Relaxed crystal structures

NiPtS2 (P4/mbm), relaxed in r2SCAN+rVV10:
{"group": "P4/mbm", "cell": {"a": 6.244, "c": 3.304}, "sites": [["Ni", "2c", 0, 0.5, 0.5], ["Pt", "2a", 0, 0, 0], ["S", "4g", 0.1592, 0.6592, 0]]}

NiPtS2 (P42/m), relaxed in r2SCAN+rVV10:
{"group": "P4_2/m", "cell": {"a": 6.317, "c": 6.301}, "sites": [["Pt", "2e", 0, 0, 0.25], ["Pt", "2c", 0, 0.5, 0], ["Ni", "4j", 0.4709, 0.2656, 0], ["S", "8k", 0.2053, 0.3105, 0.2332]]}

NiPtS2 (Pmna), relaxed in r2SCAN+rVV10:
{"group": "Pmna", "cell": {"a": 5.964, "b": 4.768, "c": 4.763}, "sites": [["Ni", "2a", 0, 0, 0], ["Pt", "2c", 0.5, 0.5, 0], ["S", "4g", 0.25, 0.2285, 0.25]]}

NiPtS2 (C2/m), relaxed in r2SCAN+rVV10:
{"group": "C2/m", "cell": {"a": 6.569, "b": 3.384, "c": 6.22, "beta": 112.91}, "sites": [["Ni", "2a", 0, 0, 0], ["Pt", "2c", 0, 0, 0.5], ["S", "4i", 0.3748, 0, 0.2207]]}

NiPtS2 (P42/m), relaxed in r2SCAN+rVV10:
{"group": "P4_2/m", "cell": {"a": 6.182, "c": 6.566}, "sites": [["Ni", "2e", 0, 0, 0.25], ["Ni", "2c", 0, 0.5, 0], ["Pt", "4j", 0.4698, 0.252, 0], ["S", "8k", 0.1811, 0.306, 0.2218]]}

NiPtS2 (Pm), relaxed in r2SCAN+rVV10:
{"group": "Pm", "cell": {"a": 6.267, "b": 6.385, "c": 6.271, "beta": 90.07}, "sites": [["Pt", "2c", 0, 0.2499, 0], ["Ni", "1a", -0.0068, 0, 0.5032], ["Ni", "1b", 0.4984, 0.5, -0.0076], ["Pt", "1a", 0.4605, 0, 0.264], ["Ni", "1a", 0.5329, 0, 0.7359], ["Pt", "1b", 0.7323, 0.5, 0.4667], ["Ni", "1b", 0.2612, 0.5, 0.5395], ["S", "2c", 0.1822, 0.2338, 0.3271], ["S", "2c", 0.8037, 0.2186, 0.6868], ["S", "2c", 0.6793, 0.2752, 0.1821], ["S", "2c", 0.3188, 0.2726, 0.8042]]}

NiPtS2 (P41), relaxed in r2SCAN+rVV10:
{"group": "P4_1", "cell": {"a": 6.27, "c": 12.76}, "sites": [["Pt", "4a", 0.5085, 0.4994, 0.125], ["Pt", "4a", -0.0314, -0.2402, -0.0001], ["Ni", "4a", 0.0408, 0.2312, 0], ["Ni", "4a", 0.4984, -0.0029, -0.0001], ["S", "4a", -0.3083, -0.1745, 0.1179], ["S", "4a", -0.3167, -0.1894, -0.1118], ["S", "4a", 0.3133, 0.1856, 0.1082], ["S", "4a", 0.3049, 0.171, -0.1144]]}

NiPtS2 (P1), relaxed in r2SCAN+rVV10:
{"group": "P1", "cell": {"a": 6.205, "b": 6.271, "c": 6.461, "alpha": 90.03, "beta": 90.06, "gamma": 89.97}, "sites": [["Ni", "1a", 0, 0, 0.25], ["Pt", "1a", -0.0004, 0.0004, 0.7591], ["Ni", "1a", -0.0078, 0.5022, 0.0068], ["Ni", "1a", 0.5006, -0.0003, 0.5027], ["Pt", "1a", 0.4648, 0.2579, 0.006], ["Ni", "1a", 0.535, 0.7464, 0.0059], ["Pt", "1a", 0.7392, 0.4706, 0.5034], ["Pt", "1a", 0.2564, 0.5363, 0.5037], ["S", "1a", 0.1764, 0.3098, 0.2303], ["S", "1a", 0.8094, 0.698, 0.2238], ["S", "1a", 0.6933, 0.1806, 0.2799], ["S", "1a", 0.3124, 0.819, 0.2713], ["S", "1a", 0.1816, 0.321, 0.7824], ["S", "1a", 0.8038, 0.6872, 0.7886], ["S", "1a", 0.682, 0.1869, 0.7265], ["S", "1a", 0.3232, 0.8143, 0.7355]]}

NiPtS2 (P42/m), relaxed in r2SCAN+rVV10:
{"group": "P4_2/m", "cell": {"a": 12.542, "c": 6.386}, "sites": [["Pt", "2e", 0, 0, 0.25], ["Pt", "2f", 0.5, 0.5, 0.25], ["Pt", "4i", 0, 0.5, 0.256], ["Pt", "4j", 0.2309, 0.1332, 0], ["Pt", "4j", 0.234, 0.632, 0], ["Ni", "4j", 0.267, 0.3694, 0], ["Ni", "4j", 0.2704, 0.8675, 0], ["Ni", "4j", -0.0001, 0.2521, 0], ["Ni", "4j", 0.4995, 0.2521, 0], ["S", "8k", 0.0915, 0.1634, 0.2336], ["S", "8k", -0.0928, 0.3416, 0.2267], ["S", "8k", 0.596, 0.1615, 0.2253], ["S", "8k", 0.4022, 0.3436, 0.2187]]}

NiPtS2 (Pm), relaxed in r2SCAN+rVV10:
{"group": "Pm", "cell": {"a": 6.094, "b": 3.445, "c": 62.113, "beta": 92.52}, "sites": [["Pt", "1b", 0, 0.5, 0], ["Pt", "1b", 0.01, 0.5, 0.0556], ["Pt", "1b", 0.0314, 0.5, 0.1116], ["Pt", "1b", 0.0557, 0.5, 0.1679], ["Pt", "1b", 0.0807, 0.5, 0.2241], ["Pt", "1b", 0.1059, 0.5, 0.2803], ["Pt", "1b", 0.131, 0.5, 0.3366], ["Pt", "1b", 0.1561, 0.5, 0.3928], ["Pt", "1b", 0.1804, 0.5, 0.449], ["Pt", "1b", 0.2026, 0.5, 0.5053], ["Pt", "1a", 0.5022, 0, 0.0271], ["Pt", "1a", 0.5201, 0, 0.0834], ["Pt", "1a", 0.5434, 0, 0.1396], ["Pt", "1a", 0.5681, 0, 0.1959], ["Pt", "1a", 0.5932, 0, 0.2521], ["Pt", "1a", 0.6184, 0, 0.3084], ["Pt", "1a", 0.6435, 0, 0.3646], ["Pt", "1a", 0.6683, 0, 0.4208], ["Pt", "1a", 0.6919, 0, 0.4771], ["Pt", "1a", 0.7125, 0, 0.5336], ["Ni", "1b", 0.2134, 0.5, 0.5549], ["Ni", "1b", 0.5038, 0.5, 0.5863], ["Ni", "1a", -0.0245, 0, 0.595], ["Ni", "1a", 0.3358, 0, 0.6296], ["Ni", "1b", 0.8418, 0.5, 0.6292], ["Ni", "1a", 0.3628, 0, 0.6722], ["Ni", "1b", 0.8605, 0.5, 0.6724], ["Ni", "1a", 0.3815, 0, 0.7152], ["Ni", "1b", 0.8817, 0.5, 0.7153], ["Ni", "1a", 0.4014, 0, 0.7582], ["Ni", "1b", 0.9013, 0.5, 0.7582], ["Ni", "1a", 0.4203, 0, 0.8011], ["Ni", "1b", 0.9205, 0.5, 0.8012], ["Ni", "1a", 0.4395, 0, 0.8441], ["Ni", "1b", 0.9395, 0.5, 0.8442], ["Ni", "1a", 0.4574, 0, 0.8865], ["Ni", "1b", 0.9605, 0.5, 0.8876], ["Ni", "1a", 0.4871, 0, 0.9287], ["Ni", "1b", 0.977, 0.5, 0.9318], ["Ni", "1a", 0.5036, 0, 0.9708], ["S", "1a", 0.2505, 0, -0.0019], ["S", "1a", 0.7463, 0, 0.0002], ["S", "1a", 0.261, 0, 0.055], ["S", "1a", 0.7588, 0, 0.0556], ["S", "1a", 0.2826, 0, 0.1115], ["S", "1a", 0.7802, 0, 0.1116], ["S", "1a", 0.3069, 0, 0.1678], ["S", "1a", 0.8044, 0, 0.1678], ["S", "1a", 0.3319, 0, 0.224], ["S", "1a", 0.8294, 0, 0.224], ["S", "1a", 0.3571, 0, 0.2803], ["S", "1a", 0.8545, 0, 0.2803], ["S", "1a", 0.3823, 0, 0.3365], ["S", "1a", 0.8797, 0, 0.3365], ["S", "1a", 0.4073, 0, 0.3927], ["S", "1a", 0.9048, 0, 0.3927], ["S", "1a", 0.4316, 0, 0.4489], ["S", "1a", 0.9291, 0, 0.449], ["S", "1a", 0.454, 0, 0.5049], ["S", "1a", 0.9512, 0, 0.5054], ["S", "1a", 0.4494, 0, 0.5585], ["S", "1a", 0.991, 0, 0.5594], ["S", "1b", 0.1845, 0.5, 0.606], ["S", "1a", 0.644, 0, 0.6077], ["S", "1b", 0.5206, 0.5, 0.6509], ["S", "1a", 0.017, 0, 0.6504], ["S", "1b", 0.2046, 0.5, 0.6935], ["S", "1a", 0.7043, 0, 0.6937], ["S", "1b", 0.5587, 0.5, 0.7366], ["S", "1a", 0.0588, 0, 0.7366], ["S", "1b", 0.2436, 0.5, 0.7796], ["S", "1a", 0.7436, 0, 0.7796], ["S", "1b", 0.5974, 0.5, 0.8226], ["S", "1a", 0.0974, 0, 0.8225], ["S", "1b", 0.2797, 0.5, 0.8654], ["S", "1a", 0.7843, 0, 0.8655], ["S", "1b", 0.6354, 0.5, 0.907], ["S", "1a", 0.1369, 0, 0.9096], ["S", "1b", 0.3347, 0.5, 0.9508], ["S", "1a", 0.8106, 0, 0.949]]}

NiPtS2 (P42/mmc), relaxed in r2SCAN+rVV10:
{"group": "P4_2/mmc", "cell": {"a": 3.491, "c": 11.312}, "sites": [["Ni", "2e", 0, 0, 0.25], ["Pt", "2b", 0.5, 0.5, 0], ["S", "4i", 0, 0.5, 0.1351]]}

NiPtS2 (Pmc21), relaxed in r2SCAN+rVV10:
{"group": "Pmc2_1", "cell": {"a": 6.418, "b": 10.818, "c": 10.81}, "sites": [["Pt", "4c", 0.254, 0.1383, 0.114], ["Pt", "4c", 0.2461, 0.3694, -0.1178], ["Pt", "2a", 0, -0.1203, -0.0419], ["Pt", "2b", 0.5, -0.2099, 0.1291], ["Ni", "2a", 0, -0.3779, 0.0358], ["Ni", "2b", 0.5, -0.289, -0.1282], ["Ni", "2a", 0, -0.1083, 0.2719], ["Ni", "2a", 0, -0.387, -0.2714], ["Ni", "2b", 0.5, 0.4792, 0.1365], ["Ni", "2b", 0.5, 0.021, -0.1407], ["S", "4c", 0.2229, -0.0748, 0.1188], ["S", "4c", 0.2227, -0.4157, -0.1168], ["S", "4c", 0.2855, -0.1366, -0.1727], ["S", "4c", 0.2688, -0.3708, 0.1666], ["S", "4c", 0.2504, -0.1528, 0.3989], ["S", "4c", 0.2497, -0.3521, -0.4024]]}

NiPtS2 (P2/m), relaxed in r2SCAN+rVV10:
{"group": "P2/m", "cell": {"a": 6.183, "b": 6.366, "c": 6.374, "beta": 90.06}, "sites": [["Pt", "2i", 0, 0.2442, 0], ["Ni", "1c", 0, 0, 0.5], ["Ni", "1e", 0.5, 0.5, 0], ["Ni", "2m", 0.4609, 0, 0.2569], ["Pt", "2n", 0.7352, 0.5, 0.4657], ["S", "4o", 0.1913, 0.2195, 0.3155], ["S", "4o", 0.6762, 0.267, 0.1865]]}

NiPtS2 (Pmna), relaxed in r2SCAN+rVV10:
{"group": "Pmna", "cell": {"a": 5.949, "b": 4.766, "c": 9.539}, "sites": [["Ni", "4h", 0, 0.2225, 0.1302], ["Pt", "4h", 0, 0.2746, 0.621], ["S", "4e", 0.2416, 0, 0], ["S", "4g", 0.25, 0.4605, 0.25]]}
